Relaxed structures: C2/c Nb2O5(100) on P3121 GaPO4(10-10)

2 cells of Nb2O5(100) on 1 of GaPO4(10-10), with [010] along [1-210]; the film is strained by −0.5% and −0.5% in the plane and +0.4% along its normal. The learned potential PET-MAD placed the film on the substrate, for up to three pairs of terminations. DFT then relaxed up to 6 Å on each side of the interface, with the rest of the substrate held and the rest of the film rigid, and the same atoms of each slab alone.

The interface (15 Ga, 24 Nb, 120 O and 15 P atoms), relaxed in r2SCAN+rVV10:
174
Lattice="4.8423 0 0 0 11.0317 0 0 0 56" pbc="T T F"
O 4.493 2.232 6.896
O 2.364 1.399 8.03
P 3.863 1.833 8.14
O 4.492 0.606 8.929
Ga 1.389 0.32 9.012
O 3.915 2.981 9.248
O 3.604 8.827 9.213
P 2.81 9.055 10.416
O 1.82 10.299 10.362
O 1.912 7.865 10.841
Ga 3.429 2.827 10.926
O 1.737 2.086 11.089
O 3.676 9.445 11.701
O 3.671 4.29 11.906
O 4.412 1.424 12.12
O 4.296 6.685 12.227
P 1.09 1.75 12.445
Ga 1.127 7.382 12.368
P 3.524 5.516 12.818
Ga 3.424 10.819 12.793
O 2.058 5.906 13.001
O 1.767 0.549 13.091
O 1.188 2.978 13.335
O 1.146 8.8 13.552
O 4.077 5.123 14.2
O 4.194 10.399 14.391
Ga 0.229 3.677 14.724
P 0.236 9.193 14.724
O 4.194 7.987 15.058
O 4.077 2.231 15.248
O 1.139 9.586 15.897
O 1.246 4.31 16.093
O 2.047 1.446 16.421
O 1.823 6.722 16.426
P 3.514 1.839 16.617
Ga 3.517 7.354 16.623
Ga 1.096 0 17.02
P 1.093 5.516 17.026
O 4.245 0.633 17.216
O 4.468 5.908 17.222
O 3.668 3.044 17.549
O 3.561 8.8 17.746
O 1.656 5.123 18.394
O 1.773 10.399 18.585
Ga 2.65 3.677 18.918
P 2.657 9.193 18.918
O 1.773 7.987 19.251
O 1.656 2.231 19.442
O 3.561 9.586 20.09
O 3.668 4.31 20.287
O 4.468 1.446 20.614
O 4.245 6.722 20.62
P 1.093 1.839 20.811
Ga 1.096 7.354 20.816
Ga 3.517 0 21.213
P 3.514 5.516 21.219
O 1.823 0.633 21.41
O 2.047 5.908 21.415
O 1.246 3.044 21.743
O 1.139 8.8 21.939
O 4.077 5.123 22.588
O 4.194 10.399 22.779
Ga 0.229 3.677 23.112
P 0.236 9.193 23.112
O 4.194 7.987 23.445
O 4.077 2.231 23.636
O 1.122 9.585 24.305
O 1.316 4.324 24.391
O 1.845 6.788 24.488
O 2.085 1.436 24.901
P 3.56 1.835 25.038
Ga 3.47 7.481 25.022
P 1.24 5.599 25.219
O 4.558 5.911 25.531
Ga 1.159 10.993 25.511
O 4.308 0.63 25.604
O 3.743 3.034 25.975
O 3.332 8.621 26.367
O 1.979 5.335 26.517
Ga 3.627 4.635 26.799
O 1.741 10.369 27.092
P 2.304 8.986 27.512
O 1.201 7.919 27.664
O 4.737 4.772 28.167
O 2.977 8.998 28.87
O 2.771 5.955 28.989
P 4.093 5.353 29.481
Ga 1.787 7.444 29.51
O 0.138 6.478 30.045
O 3.907 4.173 30.394
O 2.006 7.852 31.278
O 1.981 2.282 31.505
O 1.591 10.579 31.49
O 1.649 5.105 31.693
Nb 2.9 3.808 32.183
O 4.415 8.224 32.296
Nb 2.881 9.444 32.263
O 4.044 10.926 32.333
Nb 0.718 1.111 32.388
Nb 0.571 6.604 32.397
O 4.433 2.587 32.565
O 4.048 5.473 32.7
O 2.318 9.242 34.04
O 1.395 0.932 34.118
O 2.346 3.697 34.058
O 1.351 6.588 34.133
O 3.987 1.829 35.419
O 4.539 4.593 35.432
O 3.96 7.355 35.438
O 4.516 10.109 35.425
Nb 0.646 0.548 35.849
Nb 2.988 3.306 35.774
Nb 0.671 6.056 35.832
Nb 2.986 8.818 35.807
O 1.483 2.4 36.64
O 2.189 5.157 36.639
O 2.175 10.67 36.65
O 1.476 7.93 36.651
O 4.598 0.694 37.732
O 3.896 3.449 37.731
O 4.598 6.21 37.732
O 3.896 8.965 37.731
Nb 0.563 2.564 38.563
Nb 3.088 5.322 38.561
Nb 0.563 8.08 38.563
Nb 3.088 10.838 38.561
O 2.087 1.247 38.947
O 2.087 6.763 38.947
O 1.567 4.003 38.951
O 1.567 9.518 38.951
O 4.712 2.101 40.286
O 3.782 4.86 40.285
O 4.712 7.617 40.286
O 3.782 10.376 40.285
O 1.567 0.193 41.623
O 2.084 2.952 41.621
O 1.567 5.708 41.623
O 2.084 8.467 41.621
Nb 0.561 1.629 42.007
Nb 3.09 4.388 42.007
Nb 0.561 7.145 42.007
Nb 3.09 9.904 42.007
O 3.895 0.742 42.839
O 4.599 3.499 42.839
O 3.895 6.258 42.839
O 4.599 9.014 42.839
O 1.475 1.8 43.919
O 2.177 4.56 43.92
O 1.475 7.316 43.919
O 2.177 10.076 43.92
Nb 2.997 0.916 44.741
Nb 0.656 3.673 44.741
Nb 2.997 6.432 44.741
Nb 0.656 9.189 44.741
O 3.963 2.377 45.147
O 4.531 5.133 45.143
O 3.963 7.893 45.147
O 4.531 10.649 45.143
O 2.322 0.463 46.475
O 1.327 3.221 46.478
O 2.322 5.978 46.475
O 1.327 8.737 46.478
Nb 2.906 0.39 48.263
O 4.405 1.513 48.268
Nb 0.739 3.149 48.266
O 4.084 4.27 48.271
Nb 2.906 5.906 48.263
O 4.405 7.029 48.268
Nb 0.739 8.665 48.266
O 4.084 9.786 48.271
O 1.945 1.794 49.084
O 1.702 4.553 49.087
O 1.945 7.31 49.084
O 1.702 10.069 49.087

The strained slab of C2/c Nb2O5(100) alone (24 Nb and 60 O atoms), relaxed in r2SCAN+rVV10:
84
Lattice="4.8423 0 0 0 11.0317 0 0 0 30.72" pbc="T T F"
O 1.983 2.286 6.579
O 1.617 5.044 6.58
O 1.983 7.802 6.579
O 1.617 10.56 6.58
Nb 0.732 1.141 7.382
O 4.359 2.584 7.412
Nb 2.871 3.899 7.383
O 4.083 5.343 7.412
Nb 0.732 6.657 7.382
O 4.359 8.1 7.412
Nb 2.872 9.415 7.383
O 4.083 10.859 7.412
O 1.322 1.005 9.176
O 2.28 3.763 9.176
O 1.322 6.521 9.176
O 2.28 9.278 9.176
O 3.943 1.843 10.505
O 4.501 4.602 10.506
O 3.942 7.359 10.505
O 4.501 10.117 10.506
Nb 0.636 0.553 10.896
Nb 2.965 3.31 10.896
Nb 0.636 6.069 10.896
Nb 2.966 8.826 10.896
O 1.449 2.412 11.726
O 2.153 5.169 11.726
O 1.449 7.928 11.726
O 2.152 10.685 11.726
O 4.573 0.7 12.809
O 3.871 3.455 12.809
O 4.573 6.216 12.809
O 3.871 8.971 12.809
Nb 0.538 2.571 13.64
Nb 3.064 5.328 13.639
Nb 0.538 8.086 13.64
Nb 3.064 10.844 13.639
O 2.062 1.253 14.025
O 1.542 4.009 14.029
O 2.062 6.769 14.025
O 1.542 9.524 14.029
O 4.688 2.107 15.364
O 3.757 4.866 15.363
O 4.688 7.623 15.364
O 3.757 10.382 15.363
O 1.543 0.199 16.701
O 2.059 2.958 16.699
O 1.543 5.714 16.701
O 2.059 8.474 16.699
Nb 0.536 1.635 17.085
Nb 3.065 4.394 17.084
Nb 0.536 7.151 17.085
Nb 3.065 9.91 17.084
O 3.87 0.748 17.917
O 4.574 3.505 17.917
O 3.87 6.264 17.917
O 4.574 9.021 17.917
O 1.45 1.806 18.997
O 2.152 4.566 18.998
O 1.45 7.322 18.997
O 2.152 10.082 18.998
Nb 2.972 0.922 19.819
Nb 0.632 3.679 19.819
Nb 2.972 6.438 19.819
Nb 0.632 9.195 19.819
O 3.938 2.383 20.225
O 4.506 5.139 20.221
O 3.938 7.899 20.225
O 4.506 10.655 20.221
O 2.297 0.469 21.553
O 1.302 3.227 21.556
O 2.297 5.984 21.553
O 1.302 8.743 21.556
Nb 2.881 0.396 23.341
O 4.38 1.519 23.346
Nb 0.714 3.155 23.344
O 4.059 4.277 23.349
Nb 2.881 5.912 23.341
O 4.38 7.035 23.346
Nb 0.714 8.671 23.344
O 4.059 9.792 23.349
O 1.92 1.8 24.162
O 1.677 4.559 24.165
O 1.92 7.316 24.162
O 1.677 10.075 24.165
